Relaxed surfaces of Zr5O2 (C2/c)

Miller indices refer to the conventional cell with roughly a = 14.1 Å, b = 5.6 Å, c = 6.1 Å, beta = 104.7°. A slab's termination, or an adsorbate's site, needn't be the most stable one. Unless it was free, the lattice is the bulk crystal's, which may come from another functional.

A (100) slab (8 O and 20 Zr atoms), relaxed in PBEsol:
28
Lattice="5.5921 0 0 0 6.0822 0 0 0 27.2958" pbc="T T F"
Zr 0.371 2.295 7.69
Zr 5.221 5.336 7.69
O 4.219 1.145 8.122
O 1.373 4.186 8.122
Zr 2.353 0.113 8.734
Zr 3.239 3.154 8.734
Zr 5.114 0.926 10.257
Zr 0.478 3.967 10.257
Zr 2.366 1.821 11.597
Zr 3.226 4.862 11.597
O 4.211 0.678 12.289
O 1.381 3.719 12.289
Zr 5.152 2.613 12.983
Zr 0.44 5.655 12.983
Zr 3.236 0.466 14.313
Zr 2.356 3.507 14.313
O 4.177 2.401 15.007
O 1.415 5.443 15.007
Zr 0.43 1.259 15.699
Zr 5.162 4.3 15.699
Zr 3.274 2.153 17.038
Zr 2.318 5.195 17.038
Zr 0.443 2.967 18.562
Zr 5.15 6.008 18.562
O 4.169 1.934 19.174
O 1.423 4.975 19.174
Zr 2.425 0.784 19.605
Zr 3.167 3.825 19.605

A (100) slab with Zr3O2 beyond the crystal's formula (16 O and 38 Zr atoms), relaxed in PBEsol:
54
Lattice="5.5921 0 0 0 12.1643 0 0 0 27.2958" pbc="T T F"
Zr 5.373 11.45 7.655
Zr 0.636 2.347 7.848
Zr 0.454 8.317 7.774
O 4.387 1.126 8.137
O 1.83 4.107 8.202
O 4.261 7.386 8.247
O 1.455 10.236 8.151
Zr 2.496 0.08 8.716
Zr 2.579 6.146 8.683
Zr 3.317 9.28 8.777
Zr 3.454 3.005 9.012
Zr 0.611 4.107 10.187
Zr 5.149 0.85 10.301
Zr 5.12 7.019 10.27
Zr 0.52 10.085 10.281
Zr 2.367 7.873 11.546
Zr 2.326 1.797 11.576
Zr 3.259 4.863 11.631
Zr 3.257 10.92 11.675
O 4.196 0.67 12.315
O 1.37 3.721 12.254
O 4.223 6.775 12.295
O 1.394 9.794 12.3
Zr 5.122 2.629 12.914
Zr 0.443 5.663 12.986
Zr 5.169 8.691 12.985
Zr 0.461 11.745 13.02
Zr 2.335 3.499 14.276
Zr 3.219 6.552 14.311
Zr 2.353 9.58 14.31
Zr 3.266 0.45 14.382
O 4.192 2.41 14.981
O 1.402 5.45 14.996
O 4.165 8.468 15
O 1.426 11.522 15.042
Zr 5.131 4.324 15.621
Zr 0.47 1.282 15.72
Zr 5.129 10.381 15.665
Zr 0.429 7.371 15.75
Zr 3.239 2.229 16.995
Zr 2.276 5.158 17.014
Zr 3.268 8.225 17.026
Zr 2.185 11.137 17.109
Zr 4.934 0.074 18.284
Zr 5.071 5.963 18.519
Zr 0.3 2.999 18.58
Zr 0.217 9.098 18.613
O 4.128 7.858 19.049
O 1.341 5.007 19.145
O 0.966 11.136 19.094
O 4.001 1.953 19.158
Zr 2.16 0.732 19.447
Zr 2.343 6.927 19.522
Zr 3.015 3.794 19.64

A (100) slab with ZrO2 beyond the crystal's formula (16 O and 36 Zr atoms), relaxed in PBEsol:
52
Lattice="5.5921 0 0 0 12.1643 0 0 0 27.2958" pbc="T T F"
Zr 0.219 2.358 7.673
Zr 5.022 5.403 7.795
O 1.22 4.208 8.125
O 4.095 1.342 8.236
O 3.863 7.133 8.242
O 1.849 10.478 8.467
Zr 3.114 3.253 8.724
Zr 2.354 0.28 8.78
Zr 2.174 6.084 9.03
Zr 3.283 9.078 8.962
Zr 5.021 0.974 10.22
Zr 0.594 10.07 10.158
Zr 0.456 3.911 10.298
Zr 5.039 7.077 10.259
Zr 2.352 1.772 11.643
Zr 3.271 4.825 11.623
Zr 3.254 10.89 11.637
Zr 2.326 7.903 11.657
O 4.22 0.68 12.28
O 1.399 3.701 12.301
O 4.203 6.756 12.303
O 1.365 9.823 12.284
Zr 0.471 5.66 12.943
Zr 5.151 2.62 12.991
Zr 5.132 8.729 12.965
Zr 0.44 11.747 12.954
Zr 3.237 0.459 14.305
Zr 2.356 3.497 14.342
Zr 3.256 6.515 14.331
Zr 2.325 9.584 14.352
O 4.168 2.4 15.016
O 1.431 5.421 15.012
O 4.186 8.488 14.993
O 1.397 11.543 14.994
Zr 0.47 7.341 15.638
Zr 0.444 1.307 15.652
Zr 5.134 4.354 15.659
Zr 5.117 10.419 15.673
Zr 3.349 8.167 17.036
Zr 2.34 11.333 16.998
Zr 3.367 2.106 17.076
Zr 2.202 5.174 17.138
Zr 5.105 6.166 18.334
Zr 0.622 9.16 18.266
Zr 0.442 2.8 18.516
Zr 5.275 11.991 18.572
O 0.947 4.766 18.829
O 4.293 1.737 19.06
O 4.525 8.111 19.054
O 1.576 11.036 19.171
Zr 3.366 9.841 19.5
Zr 2.577 0.722 19.623

A (100) slab with Zr4O4 beyond the crystal's formula (20 O and 44 Zr atoms), relaxed in PBEsol:
64
Lattice="6.0822 0 0 0 11.1842 0 0 0 31.3789" pbc="T T F"
O 4.486 1.071 7.728
O 1.446 10.143 7.719
Zr 0.259 0.488 8.369
Zr 3.301 10.717 8.363
Zr 4.122 2.311 9.506
Zr 1.08 8.881 9.489
Zr 4.15 8.02 9.733
Zr 1.109 3.18 9.765
O 0.012 7.037 10.041
O 3.053 4.155 10.065
O 6.022 1.416 10.304
O 2.981 9.781 10.287
Zr 4.983 5.176 10.686
Zr 1.944 6.025 10.703
Zr 1.945 0.48 10.974
Zr 4.989 10.709 10.98
Zr 5.832 7.861 12.238
Zr 5.756 2.286 12.328
Zr 2.802 3.318 12.267
Zr 2.708 8.904 12.299
Zr 0.592 5.132 13.565
Zr 3.635 6.034 13.592
Zr 3.606 0.458 13.737
Zr 0.567 10.744 13.752
O 2.498 4.177 14.309
O 5.541 6.988 14.294
O 5.528 1.435 14.375
O 2.489 9.767 14.36
Zr 1.392 2.369 15.044
Zr 4.435 3.259 15.049
Zr 1.403 7.91 14.979
Zr 4.444 8.83 14.976
Zr 2.278 5.13 16.33
Zr 5.321 6.019 16.335
Zr 5.31 0.478 16.399
Zr 2.27 10.742 16.402
O 1.186 6.953 17.004
O 4.225 9.806 17.019
O 1.172 1.4 17.085
O 4.215 4.211 17.07
Zr 3.107 7.93 17.641
Zr 0.064 8.829 17.627
Zr 3.079 2.354 17.787
Zr 0.039 3.256 17.814
Zr 0.882 0.527 19.141
Zr 3.912 5.071 19.112
Zr 0.957 6.102 19.051
Zr 4.006 10.668 19.08
Zr 4.768 7.908 20.405
Zr 1.724 8.863 20.399
Zr 4.77 2.363 20.676
Zr 1.73 3.212 20.692
O 0.691 6.972 21.075
O 3.732 9.791 21.092
O 0.619 1.351 21.338
O 3.661 4.234 21.314
Zr 2.563 0.368 21.646
Zr 5.604 5.208 21.614
Zr 2.591 6.077 21.873
Zr 5.633 10.691 21.89
Zr 0.372 7.9 23.01
Zr 3.412 8.855 23.016
O 2.227 7.317 23.651
O 5.268 9.429 23.66

A (100) slab with Zr4O4 beyond the crystal's formula (16 O and 34 Zr atoms), relaxed in PBEsol:
50
Lattice="5.5921 0 0 0 12.1643 0 0 0 27.2958" pbc="T T F"
Zr 4.987 11.47 7.871
O 1.204 10.472 8.221
O 3.864 1.061 8.269
O 1.72 4.288 8.375
O 3.604 7.437 8.407
Zr 2.981 9.371 8.687
Zr 3.196 2.998 8.931
Zr 2.124 0.079 9.102
Zr 2.161 6.157 9.077
Zr 4.857 7.102 10.129
Zr 0.547 3.946 10.199
Zr 4.993 1.034 10.277
Zr 0.456 9.989 10.29
Zr 3.267 4.813 11.627
Zr 3.26 10.886 11.577
Zr 2.307 1.807 11.703
Zr 2.334 7.853 11.702
O 4.199 0.675 12.315
O 1.368 3.742 12.297
O 4.225 6.767 12.265
O 1.38 9.789 12.299
Zr 0.453 5.679 12.916
Zr 0.466 11.738 12.928
Zr 5.125 2.654 12.983
Zr 5.139 8.7 12.994
Zr 3.263 0.425 14.313
Zr 3.25 6.543 14.301
Zr 2.33 3.506 14.368
Zr 2.343 9.564 14.38
O 4.189 2.404 14.981
O 1.416 5.454 14.996
O 4.163 8.476 15.031
O 1.428 11.502 14.999
Zr 0.489 1.273 15.592
Zr 0.462 7.391 15.594
Zr 5.128 4.358 15.719
Zr 5.122 10.43 15.669
Zr 3.396 2.045 17.019
Zr 2.34 5.254 17.006
Zr 2.249 11.298 17.097
Zr 3.531 8.141 17.167
Zr 0.673 3.001 18.193
Zr 0.635 9.087 18.219
Zr 5.192 0.081 18.365
Zr 5.407 5.872 18.609
O 4.784 7.806 18.889
O 1.076 10.955 18.92
O 4.524 2.019 19.027
O 1.592 4.772 19.075
Zr 3.401 3.774 19.425

A (100) slab with Zr2O4 beyond the crystal's formula (16 O and 32 Zr atoms), relaxed in PBEsol:
48
Lattice="5.5921 0 0 0 12.1643 0 0 0 25.8599" pbc="T T F"
Zr 2.528 5.505 7.732
Zr 3.336 8.547 7.765
O 1.502 7.346 8.187
O 4.522 10.275 8.197
O 0.926 1.427 8.278
O 4.277 4.512 8.267
Zr 0.39 3.348 8.818
Zr 5.1 0.092 8.86
Zr 5.193 6.409 8.879
Zr 0.615 9.274 8.982
Zr 2.292 1.008 9.984
Zr 3.267 4.117 10.21
Zr 2.385 7.115 10.31
Zr 3.33 10.128 10.265
O 1.425 3.013 10.75
O 4.179 12.139 10.806
O 4.243 6.057 10.921
O 1.482 9.093 10.993
Zr 5.135 1.903 11.452
Zr 0.519 11.069 11.523
Zr 0.475 4.93 11.577
Zr 5.195 7.979 11.571
Zr 3.308 11.908 12.826
Zr 2.256 2.717 12.863
Zr 3.336 5.814 12.997
Zr 2.284 8.786 13.034
Zr 0.397 0.552 14.289
Zr 5.117 3.6 14.283
Zr 5.073 9.625 14.337
Zr 0.457 6.627 14.408
O 1.349 2.474 14.939
O 4.11 11.602 14.867
O 4.167 5.517 15.11
O 1.413 8.555 15.054
Zr 3.207 1.415 15.55
Zr 2.325 4.413 15.65
Zr 2.262 10.566 15.595
Zr 3.3 7.522 15.876
Zr 4.977 11.421 16.878
Zr 0.399 2.122 16.981
Zr 5.202 5.182 17.042
Zr 0.492 8.439 16.999
O 1.315 4.018 17.593
O 4.666 7.103 17.582
O 4.09 1.184 17.673
O 1.07 10.419 17.663
Zr 3.064 3.025 18.128
Zr 2.256 12.147 18.095

A (100) slab with Zr3 beyond the crystal's formula (6 O and 18 Zr atoms), relaxed in PBEsol:
24
Lattice="5.5921 0 0 0 6.0822 0 0 0 25.8599" pbc="T T F"
Zr 3.181 2.381 7.738
Zr 2.443 5.421 7.692
O 1.399 1.228 8.098
O 4.2 4.272 8.13
Zr 5.146 0.235 8.798
Zr 0.486 3.258 8.751
Zr 2.354 0.992 10.217
Zr 3.303 4.075 10.272
O 4.243 6.042 10.871
Zr 5.131 1.934 11.495
Zr 0.487 4.936 11.592
Zr 2.284 2.756 12.939
Zr 3.308 5.774 12.921
Zr 5.105 3.594 14.267
Zr 0.461 0.515 14.365
O 1.349 2.488 14.989
Zr 3.238 1.456 15.643
Zr 2.289 4.455 15.587
Zr 0.446 2.213 17.062
Zr 5.106 5.272 17.109
O 1.392 4.258 17.73
O 4.193 1.22 17.762
Zr 2.411 0.067 18.122
Zr 3.149 3.109 18.168
